Relaxed structures from a DFT study of Zn on B's site in free-standing monolayer h-BN

They can include metastable forms and reference structures, such as a clean host or a free molecule. Learned potentials proposed many of the starting structures, and made any amorphous part.

A slab (B80N81Zn, charge +2, net moment 1 μB), relaxed in r2SCAN+rVV10:
162
Lattice="22.4948 0 0 -11.2474 19.4811 0 0 0 16" pbc="T T F"
B -1.25 10.822 7.046
B 1.25 10.822 7.049
N -1.25 12.266 7.035
N 1.25 12.266 7.036
B -2.5 12.987 7.046
B 0 12.987 7.033
B 2.5 12.987 7.05
N 0 14.431 7.036
B -1.25 15.152 7.048
B 1.25 15.153 7.049
B 9.999 0.001 7.091
B 12.496 0.001 7.09
N 9.997 1.444 7.099
N 12.498 1.444 7.097
B 8.748 2.166 7.13
B 11.248 2.165 7.093
B 13.747 2.166 7.126
N 8.748 3.608 7.124
N 11.247 3.608 7.094
N 13.747 3.608 7.119
B 7.499 4.329 7.149
B 9.998 4.329 7.1
B 12.497 4.329 7.098
B 14.996 4.329 7.143
N 7.498 5.771 7.125
N 9.998 5.772 7.094
N 12.497 5.772 7.091
N 14.997 5.771 7.118
B 6.25 6.493 7.132
B 8.748 6.494 7.102
B 11.248 6.494 7.09
B 13.747 6.493 7.097
B 16.245 6.493 7.124
N -3.751 7.937 7.105
N -1.25 7.936 7.119
N 1.251 7.936 7.122
N 3.751 7.937 7.112
N 6.249 7.936 7.102
N 8.749 7.936 7.096
N 11.248 7.937 7.093
N 13.747 7.936 7.091
N 16.246 7.936 7.094
B -5 8.658 7.086
B -2.501 8.659 7.09
B 0 8.659 7.096
B 2.501 8.659 7.096
B 5.001 8.658 7.094
B 7.499 8.658 7.097
B 9.998 8.658 7.101
B 12.497 8.658 7.098
B 14.996 8.658 7.09
N -4.999 10.101 7.07
N -2.5 10.101 7.057
N 0 10.1 7.056
N 2.5 10.101 7.062
N 5 10.101 7.077
N 7.5 10.101 7.102
N 9.998 10.101 7.124
N 12.497 10.101 7.121
N 14.996 10.101 7.096
B -6.249 10.821 7.087
B -3.75 10.822 7.058
B 3.75 10.822 7.064
B 6.249 10.821 7.094
B 8.749 10.822 7.131
B 11.248 10.822 7.148
B 13.746 10.822 7.127
N -6.249 12.264 7.108
N -3.75 12.266 7.058
N 3.75 12.266 7.063
N 6.249 12.264 7.113
B -4.999 12.985 7.092
B 4.999 12.986 7.097
N -4.999 14.43 7.121
N -2.5 14.431 7.056
N 2.501 14.431 7.058
N 5 14.43 7.125
B -3.749 15.152 7.097
B 3.749 15.152 7.1
N -3.749 16.596 7.122
N -1.25 16.595 7.06
N 1.25 16.595 7.061
N 3.749 16.596 7.123
B -2.498 17.318 7.095
B 0 17.317 7.062
B 2.498 17.317 7.095
N -2.498 18.76 7.111
N 0 18.76 7.073
N 2.498 18.76 7.109
B 7.504 0.002 7.17
B 14.991 0.002 7.167
N 7.497 1.444 7.177
N 14.998 1.444 7.173
B 6.25 2.167 7.245
B 16.245 2.167 7.239
N 6.249 3.607 7.212
N 16.246 3.607 7.205
B 5.001 4.329 7.245
B 17.494 4.329 7.237
N -2.504 5.778 7.226
N 2.504 5.778 7.232
N 4.999 5.77 7.178
N 17.496 5.77 7.17
B -3.753 6.497 7.163
B -1.254 6.498 7.199
B 1.254 6.498 7.201
B 3.754 6.497 7.171
N 8.75 12.266 7.178
N 11.248 12.266 7.21
N 13.745 12.266 7.174
B -7.497 12.982 7.167
B 7.497 12.981 7.172
B 9.999 12.985 7.244
B 12.496 12.985 7.242
N -7.495 14.424 7.23
N 7.495 14.424 7.233
B -6.246 15.146 7.201
B 6.246 15.146 7.204
B -4.992 17.317 7.203
B 4.993 17.317 7.202
N -4.991 18.76 7.232
N 4.992 18.76 7.23
N 0 5.776 7.262
N -6.245 16.593 7.265
N 6.246 16.593 7.265
B 5.02 0.003 7.359
B 17.475 0.003 7.356
N 4.999 1.444 7.361
N 17.496 1.445 7.356
N 3.75 3.606 7.361
N 18.745 3.606 7.354
B 2.513 4.346 7.358
B 19.982 4.346 7.353
B 0 4.35 7.429
N 9.999 14.43 7.36
N 12.496 14.43 7.359
B 8.741 15.132 7.359
B 13.755 15.132 7.357
B -7.48 17.306 7.431
B 7.48 17.306 7.431
B 3.75 2.165 7.468
B 18.745 2.165 7.463
N -1.262 3.636 7.495
N 1.262 3.635 7.498
B 11.248 15.151 7.466
N -8.73 16.57 7.498
N 8.73 16.57 7.498
N -7.468 18.756 7.499
N 7.468 18.757 7.497
N 2.502 1.444 7.707
N 19.993 1.445 7.702
N 11.248 16.592 7.704
B -1.274 2.226 7.781
B 1.274 2.225 7.783
B -9.957 17.265 7.782
B 9.958 17.265 7.781
B -8.683 19.471 7.784
B 8.683 19.472 7.781
N -0.001 1.686 8.194
N -9.788 18.638 8.194
N 9.788 18.639 8.192
Zn 0 0 8.967

A slab (B80N81Zn, charge +1, net moment 2 μB), relaxed in r2SCAN+rVV10:
162
Lattice="22.4948 0 0 -11.2474 19.4811 0 0 0 16" pbc="T T F"
B 9.999 0.002 7.113
B 12.496 0.002 7.109
N 9.997 1.444 7.122
N 12.498 1.444 7.117
B 11.247 2.166 7.116
B 13.746 2.166 7.142
N 8.748 3.608 7.147
N 11.247 3.608 7.117
N 13.747 3.608 7.137
B 9.998 4.33 7.124
B 12.497 4.33 7.119
N 7.499 5.771 7.147
N 9.998 5.772 7.118
N 12.497 5.772 7.113
N 14.997 5.771 7.134
B 8.749 6.493 7.124
B 11.247 6.493 7.112
B 13.746 6.493 7.115
B 16.245 6.493 7.138
N -3.751 7.937 7.119
N -1.25 7.936 7.133
N 1.251 7.936 7.137
N 3.751 7.937 7.131
N 6.25 7.935 7.122
N 8.749 7.936 7.117
N 11.248 7.936 7.112
N 13.746 7.936 7.108
N 16.246 7.935 7.109
B -2.502 8.659 7.108
B 0 8.659 7.115
B 2.502 8.659 7.115
B 5.002 8.658 7.113
B 7.5 8.657 7.116
B 9.998 8.657 7.119
B 12.497 8.657 7.115
B 14.995 8.657 7.106
B 17.494 8.658 7.102
N -5 10.1 7.086
N -2.5 10.101 7.079
N 0 10.1 7.08
N 2.5 10.101 7.085
N 5 10.1 7.096
N 7.5 10.101 7.117
N 9.998 10.101 7.136
N 12.497 10.101 7.133
N 14.995 10.101 7.108
B -3.75 10.822 7.079
B -1.25 10.822 7.072
B 1.251 10.822 7.074
B 3.75 10.822 7.086
B 6.25 10.82 7.109
B 8.749 10.821 7.141
B 13.746 10.821 7.136
B 16.245 10.82 7.101
N -6.249 12.264 7.118
N -3.75 12.265 7.078
N -1.25 12.265 7.062
N 1.25 12.265 7.064
N 3.75 12.265 7.082
N 6.249 12.264 7.122
B -4.999 12.985 7.106
B -2.5 12.987 7.071
B 0 12.987 7.062
B 2.5 12.987 7.073
B 4.999 12.985 7.109
N -4.999 14.43 7.131
N -2.5 14.431 7.079
N 0 14.431 7.064
N 2.501 14.431 7.079
N 5 14.43 7.13
B -3.748 15.151 7.113
B -1.249 15.153 7.074
B 1.249 15.153 7.073
B 3.748 15.151 7.111
N -3.749 16.596 7.136
N -1.25 16.596 7.084
N 1.25 16.596 7.082
N 3.749 16.596 7.13
B -2.497 17.318 7.114
B 0 17.317 7.085
B 2.497 17.318 7.109
N -2.498 18.761 7.13
N 0 18.761 7.096
N 2.498 18.761 7.123
B 7.505 0.002 7.184
B 14.99 0.002 7.174
N 7.497 1.444 7.194
N 14.998 1.444 7.182
B 8.749 2.166 7.151
B 16.245 2.167 7.246
N 6.248 3.607 7.229
N 16.247 3.607 7.215
B 7.5 4.33 7.171
B 14.995 4.33 7.158
B 17.493 4.329 7.245
N -2.504 5.778 7.23
N 2.504 5.778 7.239
N 4.999 5.77 7.194
N 17.496 5.77 7.18
B -1.254 6.499 7.206
B 1.254 6.499 7.21
B 3.754 6.498 7.185
B 6.25 6.493 7.151
B 18.741 6.498 7.173
B 11.248 10.821 7.157
N 8.75 12.266 7.181
N 11.248 12.266 7.213
N 13.745 12.267 7.178
B 7.497 12.98 7.173
B 9.999 12.985 7.244
B 12.496 12.985 7.243
B 14.998 12.981 7.171
N -7.495 14.423 7.227
N 7.495 14.423 7.226
B -6.246 15.145 7.203
B 6.246 15.145 7.2
B -4.992 17.317 7.208
B 4.992 17.317 7.201
N -4.991 18.76 7.238
N 4.991 18.76 7.227
B 6.25 2.167 7.259
B 5.002 4.329 7.259
N 0 5.776 7.266
N -6.245 16.593 7.264
N 6.245 16.593 7.257
B 5.02 0.003 7.363
B 17.475 0.003 7.351
N 4.998 1.444 7.371
N 17.497 1.444 7.358
N 3.75 3.606 7.372
N 18.745 3.606 7.359
B 0 4.35 7.429
B 2.513 4.346 7.364
B 19.982 4.346 7.355
N 10 14.43 7.356
N 12.495 14.43 7.357
B 8.74 15.132 7.35
B 13.755 15.132 7.352
B -7.48 17.306 7.427
B 7.48 17.306 7.42
B 3.749 2.164 7.481
B 18.746 2.164 7.47
N -1.263 3.636 7.494
N 1.263 3.636 7.498
B 11.247 15.152 7.467
N -8.73 16.569 7.491
N 8.73 16.569 7.487
N -7.467 18.756 7.497
N 7.467 18.756 7.487
N 2.501 1.444 7.723
N 19.993 1.444 7.716
N 11.247 16.592 7.714
B -1.272 2.228 7.793
B 1.271 2.228 7.797
B -9.954 17.265 7.791
B 9.954 17.265 7.788
B -8.682 19.468 7.796
B 8.682 19.468 7.789
N -0.001 1.694 8.209
N -9.781 18.633 8.207
N 9.78 18.633 8.202
Zn 22.493 -0.001 8.938

A slab (B80N81Zn, net moment 1 μB), relaxed in r2SCAN+rVV10:
162
Lattice="22.4948 0 0 -11.2474 19.4811 0 0 0 16" pbc="T T F"
N 1.246 12.263 7.04
N 3.747 12.264 7.045
B 2.497 12.985 7.036
N -0.004 14.429 7.042
N 2.495 14.428 7.036
B 1.246 15.15 7.038
N 1.247 16.594 7.048
B 10.001 0.001 7.101
B 12.499 0 7.106
N 10.001 1.444 7.116
N 12.501 1.443 7.135
B 8.752 2.167 7.144
B 11.252 2.165 7.129
N 8.753 3.61 7.144
N 11.252 3.609 7.146
B 10.003 4.331 7.143
N 7.503 5.775 7.142
N 10.002 5.774 7.149
B 6.253 6.496 7.141
B 8.753 6.497 7.141
N 3.751 7.939 7.116
N 6.252 7.939 7.111
N 8.751 7.94 7.143
B 2.499 8.657 7.11
B 5.001 8.66 7.096
B 7.502 8.662 7.124
N -0.003 10.098 7.1
N 2.497 10.099 7.067
N 4.999 10.102 7.074
N 7.501 10.104 7.13
B -1.253 10.82 7.109
B 1.247 10.82 7.066
B 3.748 10.822 7.058
B 6.249 10.824 7.101
N -1.254 12.264 7.081
N 6.247 12.264 7.111
B -2.503 12.986 7.11
B -0.004 12.985 7.051
B 4.997 12.986 7.08
N -2.504 14.43 7.102
N 4.994 14.427 7.1
B 3.746 15.15 7.075
B -1.253 15.151 7.068
N -1.253 16.594 7.071
N 3.744 16.593 7.102
B -2.5 17.317 7.115
B -0.002 17.316 7.062
B 2.497 17.316 7.083
N -2.496 18.76 7.121
N 0.001 18.76 7.079
N 2.498 18.759 7.116
B 7.506 0.002 7.183
N 7.502 1.445 7.184
N 15.002 1.441 7.243
B 13.753 2.163 7.194
N 6.254 3.611 7.218
N 13.752 3.607 7.214
B 7.504 4.332 7.163
B 12.502 4.329 7.181
N 5.003 5.774 7.181
N 12.501 5.773 7.192
B 1.251 6.495 7.244
B 3.755 6.499 7.178
B 11.252 6.496 7.174
B 13.75 6.493 7.224
N -3.75 7.934 7.241
N -1.251 7.933 7.208
N 1.249 7.935 7.158
N 11.25 7.939 7.19
N 13.748 7.937 7.228
N 16.247 7.934 7.247
B -5 8.656 7.23
B -2.502 8.656 7.199
B -0.002 8.656 7.153
B 10.001 8.662 7.178
B 12.499 8.661 7.222
B 14.997 8.658 7.239
N -5.001 10.1 7.205
N -2.502 10.099 7.152
N 9.999 10.105 7.21
N 14.995 10.103 7.246
B -6.251 10.823 7.23
B -3.752 10.821 7.168
B 8.75 10.828 7.189
N -6.252 12.266 7.241
N -3.753 12.265 7.153
N 8.749 12.27 7.237
B -5.002 12.987 7.2
B 7.495 12.986 7.194
N -5.003 14.431 7.211
N 7.491 14.423 7.249
B 6.242 15.147 7.202
B -3.753 15.151 7.156
N -3.752 16.595 7.162
B -4.997 17.317 7.249
B 4.992 17.313 7.204
B 3.747 19.479 7.199
B 6.255 2.169 7.253
N 16.25 3.603 7.346
B 5.006 4.332 7.251
B 15.002 4.326 7.27
N 0 5.773 7.332
N 2.506 5.782 7.251
N 15 5.77 7.258
N 17.499 5.764 7.327
B -1.252 6.493 7.298
B 16.25 6.489 7.276
B 18.745 6.491 7.309
N 12.497 10.104 7.256
B 11.247 10.828 7.267
B 13.745 10.827 7.274
N 11.245 12.27 7.342
N 13.742 12.272 7.325
B 9.996 12.995 7.35
B 14.994 12.987 7.309
B -6.251 15.15 7.301
N -6.249 16.595 7.336
N 6.234 16.587 7.274
N -4.988 18.761 7.256
N 4.99 18.756 7.253
B 5.024 0.006 7.387
N 5.008 1.449 7.374
B 16.253 2.158 7.354
N 3.759 3.613 7.372
B 2.517 4.349 7.383
B 17.501 4.318 7.394
N -2.501 5.771 7.359
B 12.491 12.996 7.391
N -7.5 14.429 7.361
B 8.731 15.141 7.428
B 6.232 19.472 7.431
N 17.498 1.437 7.484
B 3.759 2.171 7.485
N 1.273 3.644 7.544
N 18.75 3.595 7.516
B 0.001 4.34 7.503
B 19.99 4.332 7.494
N 9.993 14.433 7.48
N 12.488 14.439 7.514
B 13.746 15.144 7.495
B -7.489 17.312 7.505
B 7.471 17.3 7.495
N -7.457 18.762 7.547
B 18.755 2.145 7.635
N -1.256 3.623 7.608
B 11.234 15.168 7.631
N -8.739 16.582 7.609
N 8.71 16.562 7.593
N 7.453 18.742 7.594
N 2.521 1.457 7.73
B 2.574 0.002 7.828
B 1.288 2.231 7.832
N 19.991 1.422 7.914
B -1.264 2.199 7.914
N 11.226 16.6 7.91
B -9.978 17.285 7.909
B 9.898 17.27 8.031
B 8.661 19.417 8.032
N 0.04 1.682 8.242
N -9.775 18.674 8.233
N 9.706 18.588 8.524
Zn 11.23 19.472 8.964

A slab (B80N81Zn, charge +1, net moment 2 μB), relaxed in HSE06:
162
Lattice="22.4557 0 0 -11.2278 19.4472 0 0 0 16" pbc="T T F"
N 9.98 1.442 7.049
B 11.228 2.163 7.039
N 11.228 3.602 7.029
B 9.981 4.323 7.033
B 12.475 4.323 7.035
N 9.98 5.762 7.024
N 12.475 5.762 7.025
B 8.734 6.482 7.033
B 11.228 6.482 7.02
B 13.722 6.482 7.039
N 6.238 7.922 7.049
N 8.733 7.923 7.029
N 11.228 7.923 7.025
N 13.722 7.923 7.037
B 7.487 8.642 7.039
B 9.981 8.642 7.035
B 12.475 8.642 7.039
N 4.991 10.083 7.048
N -1.248 12.244 7.047
N 1.248 12.244 7.043
B 0 12.965 7.043
N 0 14.406 7.043
N 0 18.728 7.048
B 7.493 0.003 7.135
B 9.982 0.002 7.057
B 12.474 0.002 7.06
B 14.963 0.003 7.144
N 7.484 1.442 7.127
N 12.476 1.442 7.053
N 14.972 1.442 7.138
B 8.734 2.163 7.074
B 13.721 2.163 7.081
N 8.732 3.602 7.058
N 13.723 3.602 7.065
B 7.488 4.323 7.084
B 14.968 4.323 7.095
N 4.991 5.76 7.128
N 7.485 5.761 7.058
N 14.97 5.761 7.07
N 17.465 5.76 7.146
B 3.749 6.488 7.137
B 6.24 6.482 7.074
B 16.215 6.483 7.09
N -3.745 7.923 7.102
N -1.248 7.922 7.129
N 1.248 7.922 7.122
N 3.744 7.923 7.085
N 16.217 7.922 7.066
B -2.498 8.645 7.098
B 0 8.645 7.104
B 2.497 8.645 7.085
B 4.993 8.644 7.057
B 14.969 8.642 7.052
B 17.463 8.644 7.075
N -4.991 10.083 7.065
N -2.496 10.083 7.068
N 0 10.083 7.066
N 2.496 10.083 7.057
N 7.487 10.084 7.052
N 9.981 10.084 7.063
N 12.475 10.084 7.068
N 14.969 10.083 7.065
B -3.744 10.803 7.064
B -1.248 10.804 7.059
B 1.248 10.804 7.054
B 3.744 10.803 7.051
B 6.239 10.801 7.059
B 8.734 10.801 7.079
B 11.228 10.801 7.093
B 13.722 10.801 7.088
B 16.217 10.801 7.074
N -6.238 12.242 7.1
N -3.743 12.244 7.067
N 3.744 12.244 7.056
N 6.238 12.243 7.088
N 8.735 12.245 7.136
N 13.721 12.245 7.143
B -4.99 12.962 7.096
B -2.495 12.964 7.058
B 2.495 12.964 7.052
B 4.99 12.962 7.086
B 7.484 12.957 7.143
N -4.991 14.405 7.126
N -2.496 14.406 7.065
N 2.496 14.406 7.061
N 4.991 14.405 7.121
B -3.741 15.124 7.102
B -1.247 15.126 7.053
B 1.247 15.126 7.051
B 3.741 15.125 7.1
N -3.743 16.567 7.12
N -1.248 16.567 7.056
N 1.248 16.567 7.056
N 3.743 16.567 7.121
B -2.492 17.288 7.084
B 0 17.288 7.051
B 2.492 17.288 7.086
N -2.494 18.728 7.084
N 2.494 18.728 7.089
B 6.242 2.165 7.189
B 16.214 2.165 7.204
N 6.238 3.601 7.151
N 16.218 3.601 7.166
B 4.995 4.323 7.19
B 17.46 4.323 7.207
N -2.5 5.768 7.223
N 2.5 5.768 7.209
B -1.252 6.49 7.202
B 1.252 6.489 7.195
B 18.707 6.488 7.154
N 11.228 12.244 7.163
B 9.982 12.959 7.201
B 12.474 12.959 7.204
B 14.972 12.956 7.151
N -7.483 14.398 7.219
N 7.483 14.399 7.215
B -6.234 15.118 7.199
B 6.234 15.118 7.196
B -4.982 17.287 7.192
B 4.982 17.287 7.197
N -4.983 18.728 7.207
N 4.983 18.728 7.216
B 5.014 0.005 7.322
B 17.441 0.005 7.333
N 4.99 1.442 7.308
N 17.465 1.443 7.323
N 3.744 3.6 7.309
N 18.711 3.6 7.325
B 2.511 4.34 7.324
B 19.944 4.34 7.336
N 0 5.766 7.26
N 9.982 14.404 7.32
N 12.474 14.404 7.321
B 8.725 15.102 7.331
B 13.731 15.102 7.332
N -6.235 16.564 7.257
N 6.235 16.564 7.26
B 3.749 2.164 7.407
B 18.707 2.164 7.421
B 0 4.345 7.412
B 11.228 15.118 7.417
B -7.465 17.275 7.408
B 7.465 17.274 7.414
N -1.26 3.627 7.475
N 1.26 3.627 7.468
N -8.717 16.542 7.471
N 8.716 16.542 7.474
N -7.457 18.725 7.466
N 7.456 18.725 7.475
N 2.497 1.442 7.635
N 19.959 1.441 7.645
N 11.228 16.564 7.642
B -1.278 2.22 7.728
B 1.279 2.22 7.722
B -9.944 17.23 7.725
B 9.944 17.23 7.728
B -8.665 19.444 7.72
B 8.666 19.444 7.729
N 0.001 1.672 8.139
N -9.779 18.612 8.137
N 9.78 18.611 8.143
Zn 0.002 0 8.98

A slab (B80N81Zn, charge +1, net moment 2 μB), relaxed in HSE06:
162
Lattice="22.4557 0 0 -11.2278 19.4472 0 0 0 16" pbc="T T F"
N -2.496 10.084 7.045
N 0 10.083 7.045
B -1.248 10.805 7.041
B 1.248 10.805 7.047
N -1.248 12.245 7.039
N 1.248 12.245 7.043
B 0 12.965 7.04
N 0 14.406 7.044
B 9.982 0.003 7.077
B 12.473 0.003 7.068
B 14.962 0.003 7.13
N 9.98 1.443 7.08
N 12.475 1.443 7.069
N 14.971 1.443 7.126
B 8.734 2.164 7.11
B 11.227 2.163 7.071
B 13.721 2.164 7.088
N 8.732 3.603 7.106
N 11.227 3.603 7.074
N 13.723 3.603 7.083
N 16.217 3.602 7.146
B 7.488 4.324 7.129
B 9.981 4.324 7.087
B 12.474 4.324 7.075
B 14.967 4.324 7.1
N 4.991 5.761 7.15
N 7.486 5.762 7.114
N 9.98 5.763 7.09
N 12.475 5.763 7.079
N 14.97 5.762 7.085
N 17.464 5.761 7.118
B 3.749 6.489 7.141
B 6.241 6.484 7.118
B 8.734 6.483 7.1
B 11.228 6.483 7.088
B 13.721 6.483 7.081
B 16.214 6.484 7.088
B 18.706 6.488 7.114
N -3.745 7.924 7.071
N -1.249 7.923 7.084
N 1.248 7.923 7.094
N 3.745 7.924 7.096
N 6.239 7.923 7.101
N 8.733 7.923 7.105
N 11.228 7.923 7.101
N 13.722 7.923 7.088
N 16.216 7.923 7.073
B -2.498 8.646 7.063
B 0 8.646 7.072
B 2.498 8.646 7.08
B 4.993 8.645 7.091
B 7.487 8.643 7.105
B 9.981 8.642 7.112
B 12.474 8.642 7.105
B 14.968 8.643 7.085
B 17.462 8.645 7.066
N -4.992 10.084 7.065
N 2.496 10.084 7.059
N 4.991 10.084 7.084
N 7.486 10.084 7.115
N 9.981 10.084 7.137
N 12.475 10.084 7.134
N 14.969 10.084 7.102
B -3.744 10.804 7.056
B 3.744 10.804 7.07
B 6.238 10.802 7.106
B 8.734 10.802 7.144
B 13.722 10.802 7.138
B 16.217 10.802 7.093
N -6.238 12.243 7.12
N -3.744 12.245 7.066
N 3.743 12.245 7.073
N 6.238 12.243 7.126
B -4.99 12.962 7.105
B -2.496 12.965 7.056
B 2.495 12.965 7.058
B 4.99 12.962 7.108
N -4.991 14.406 7.136
N -2.497 14.407 7.068
N 2.496 14.406 7.065
N 4.991 14.405 7.13
B -3.741 15.125 7.109
B -1.248 15.127 7.056
B 1.247 15.127 7.054
B 3.741 15.125 7.102
N -3.743 16.568 7.129
N -1.248 16.568 7.063
N 1.247 16.568 7.058
N 3.742 16.568 7.114
B -2.493 17.288 7.095
B 0 17.288 7.058
B 2.492 17.288 7.083
N -2.494 18.729 7.102
N 0 18.729 7.06
N 2.493 18.729 7.085
B 7.493 0.003 7.154
N 7.484 1.443 7.154
B 6.242 2.165 7.211
B 16.213 2.165 7.18
N 6.238 3.602 7.179
B 4.996 4.324 7.205
B 17.46 4.324 7.174
N -2.5 5.768 7.168
N 0 5.765 7.21
N 2.499 5.768 7.188
B -1.252 6.49 7.15
B 1.252 6.49 7.161
B 11.228 10.801 7.16
N 8.734 12.245 7.187
N 11.228 12.244 7.218
N 13.721 12.245 7.186
B 7.483 12.957 7.179
B 9.981 12.959 7.245
B 12.474 12.959 7.246
B 14.972 12.957 7.179
N -7.483 14.399 7.24
N 7.482 14.399 7.233
B -6.234 15.119 7.212
B 6.233 15.119 7.202
N 6.235 16.565 7.249
B -4.982 17.287 7.202
B 4.982 17.287 7.183
N -4.984 18.729 7.219
N 4.983 18.729 7.194
B 5.014 0.006 7.329
B 17.441 0.006 7.303
N 4.99 1.443 7.316
N 17.466 1.443 7.287
N 3.744 3.601 7.304
N 18.711 3.601 7.278
B 2.511 4.341 7.302
B 19.944 4.341 7.283
N 9.982 14.405 7.346
N 12.473 14.405 7.349
B 8.724 15.103 7.344
N -6.235 16.565 7.267
B 3.748 2.165 7.403
B 18.707 2.165 7.379
N -1.26 3.627 7.422
N 1.259 3.627 7.432
B -0.001 4.345 7.364
B 11.227 15.12 7.438
B 13.731 15.103 7.352
B -7.466 17.276 7.416
B 7.465 17.276 7.398
N 7.457 18.727 7.447
N -8.717 16.544 7.481
N 8.716 16.545 7.469
N -7.458 18.726 7.468
N 2.495 1.443 7.622
N 19.958 1.444 7.605
N 11.227 16.567 7.648
B 2.56 -0.001 7.715
B 19.893 0 7.699
B -1.279 2.223 7.686
B 1.277 2.223 7.694
B -9.945 17.233 7.729
B 9.943 17.234 7.722
N -0.003 1.677 8.107
N -9.782 18.617 8.133
N 9.778 18.618 8.124
Zn -0.004 0.012 8.961

A slab (B80N81Zn, charge +1), relaxed in HSE06:
162
Lattice="22.4557 0 0 -11.2278 19.4472 0 0 0 16" pbc="T T F"
N 12.477 5.762 7.046
B 11.229 6.482 7.05
B 13.722 6.483 7.049
N 13.723 7.922 7.045
N 16.218 7.921 7.05
B -4.993 8.645 7.048
B 14.969 8.643 7.045
N -4.991 10.083 7.032
N -2.496 10.083 7.034
N 0 10.083 7.048
B -6.239 10.803 7.045
B -3.744 10.805 7.027
B -1.248 10.805 7.03
B 1.249 10.805 7.044
N -3.744 12.245 7.023
N -1.248 12.244 7.014
N 1.248 12.244 7.028
B -2.496 12.965 7.018
B -0.001 12.965 7.018
B 2.495 12.964 7.045
N -2.497 14.406 7.025
N 0 14.406 7.017
B -1.249 15.126 7.022
B 1.246 15.126 7.034
N -1.248 16.567 7.031
N 1.248 16.567 7.042
B -0.002 17.287 7.036
N 0 18.728 7.044
B 7.489 0.002 7.134
B 9.98 0.002 7.058
B 12.472 0.002 7.059
B 14.961 0.002 7.135
N 7.483 1.443 7.146
N 9.98 1.442 7.065
N 12.477 1.442 7.06
N 14.973 1.441 7.13
B 8.733 2.162 7.098
B 11.227 2.162 7.056
B 13.721 2.163 7.083
N 8.733 3.602 7.094
N 11.229 3.602 7.054
N 13.725 3.601 7.071
N 16.221 3.6 7.149
B 7.489 4.323 7.128
B 9.981 4.322 7.066
B 12.475 4.322 7.054
B 14.968 4.323 7.091
N 7.487 5.762 7.105
N 9.982 5.762 7.06
N 14.972 5.761 7.068
N 17.467 5.759 7.124
B -3.748 6.489 7.128
B 6.243 6.483 7.121
B 8.735 6.482 7.075
B 16.216 6.483 7.076
N -3.744 7.923 7.074
N -1.247 7.922 7.109
N 1.25 7.924 7.126
N 3.746 7.925 7.114
N 6.24 7.922 7.092
N 8.734 7.922 7.071
N 11.229 7.922 7.055
B -2.497 8.646 7.069
B 0.001 8.646 7.093
B 2.499 8.646 7.098
B 4.995 8.644 7.09
B 7.488 8.641 7.08
B 9.982 8.641 7.07
B 12.475 8.642 7.056
N 2.496 10.083 7.061
N 4.992 10.083 7.073
N 7.487 10.082 7.088
N 9.982 10.083 7.096
N 12.475 10.083 7.081
N 14.969 10.084 7.051
B 3.744 10.803 7.062
B 6.239 10.799 7.087
B 8.735 10.8 7.114
B 11.229 10.801 7.116
B 13.722 10.803 7.085
N -6.239 12.244 7.064
N 3.743 12.244 7.061
N 6.237 12.24 7.111
N 13.72 12.246 7.132
B -4.991 12.964 7.052
B 4.99 12.96 7.097
B 14.971 12.961 7.122
N -4.992 14.406 7.079
N 2.496 14.405 7.051
N 4.99 14.403 7.126
B -3.743 15.126 7.06
B 3.74 15.123 7.096
N -3.744 16.568 7.084
N 3.743 16.566 7.114
B -2.495 17.288 7.06
B 2.491 17.287 7.077
N -2.495 18.729 7.075
N 2.494 18.728 7.083
B 6.24 2.163 7.221
B 16.215 2.164 7.185
N 6.239 3.602 7.196
B 4.999 4.324 7.239
B 17.462 4.323 7.182
N -2.498 5.768 7.2
N 2.503 5.772 7.243
N 4.993 5.762 7.176
B -1.251 6.491 7.187
B 1.256 6.492 7.209
B 3.753 6.49 7.175
N 8.734 12.242 7.167
N 11.228 12.243 7.184
B 7.483 12.952 7.169
B 9.982 12.956 7.229
B 12.474 12.962 7.208
N -7.485 14.401 7.182
N 7.48 14.394 7.238
B -6.236 15.122 7.157
B 6.233 15.113 7.207
N -6.236 16.565 7.22
B -4.986 17.287 7.162
B 4.98 17.285 7.191
N -4.986 18.729 7.191
N 4.983 18.726 7.205
B 5.007 0.002 7.32
B 17.439 0.002 7.316
N 4.99 1.444 7.336
N 17.47 1.44 7.295
N 18.716 3.598 7.293
B 19.946 4.342 7.313
N 0.002 5.767 7.262
N 12.472 14.404 7.324
B 13.729 15.111 7.31
N 6.234 16.562 7.263
B 18.71 2.162 7.386
N 3.747 3.603 7.36
B 0.005 4.35 7.421
B 2.518 4.346 7.367
N 9.981 14.401 7.351
B 8.723 15.093 7.36
B 11.23 15.119 7.444
N -8.719 16.545 7.45
B -7.47 17.278 7.382
B 7.463 17.268 7.421
B 3.75 2.163 7.454
N -1.258 3.629 7.464
N 1.265 3.635 7.504
N 8.712 16.534 7.501
N -7.46 18.725 7.455
N 7.455 18.722 7.466
N 19.966 1.437 7.619
N 2.5 1.445 7.69
B -1.278 2.226 7.716
N 11.227 16.56 7.684
B 8.659 19.441 7.716
B 1.295 2.229 7.761
B -9.933 17.249 7.751
B 9.945 17.21 7.757
B -8.677 19.425 7.755
N -9.804 18.625 8.12
N -0.002 1.695 8.172
N 9.757 18.6 8.172
Zn -11.207 19.436 8.986
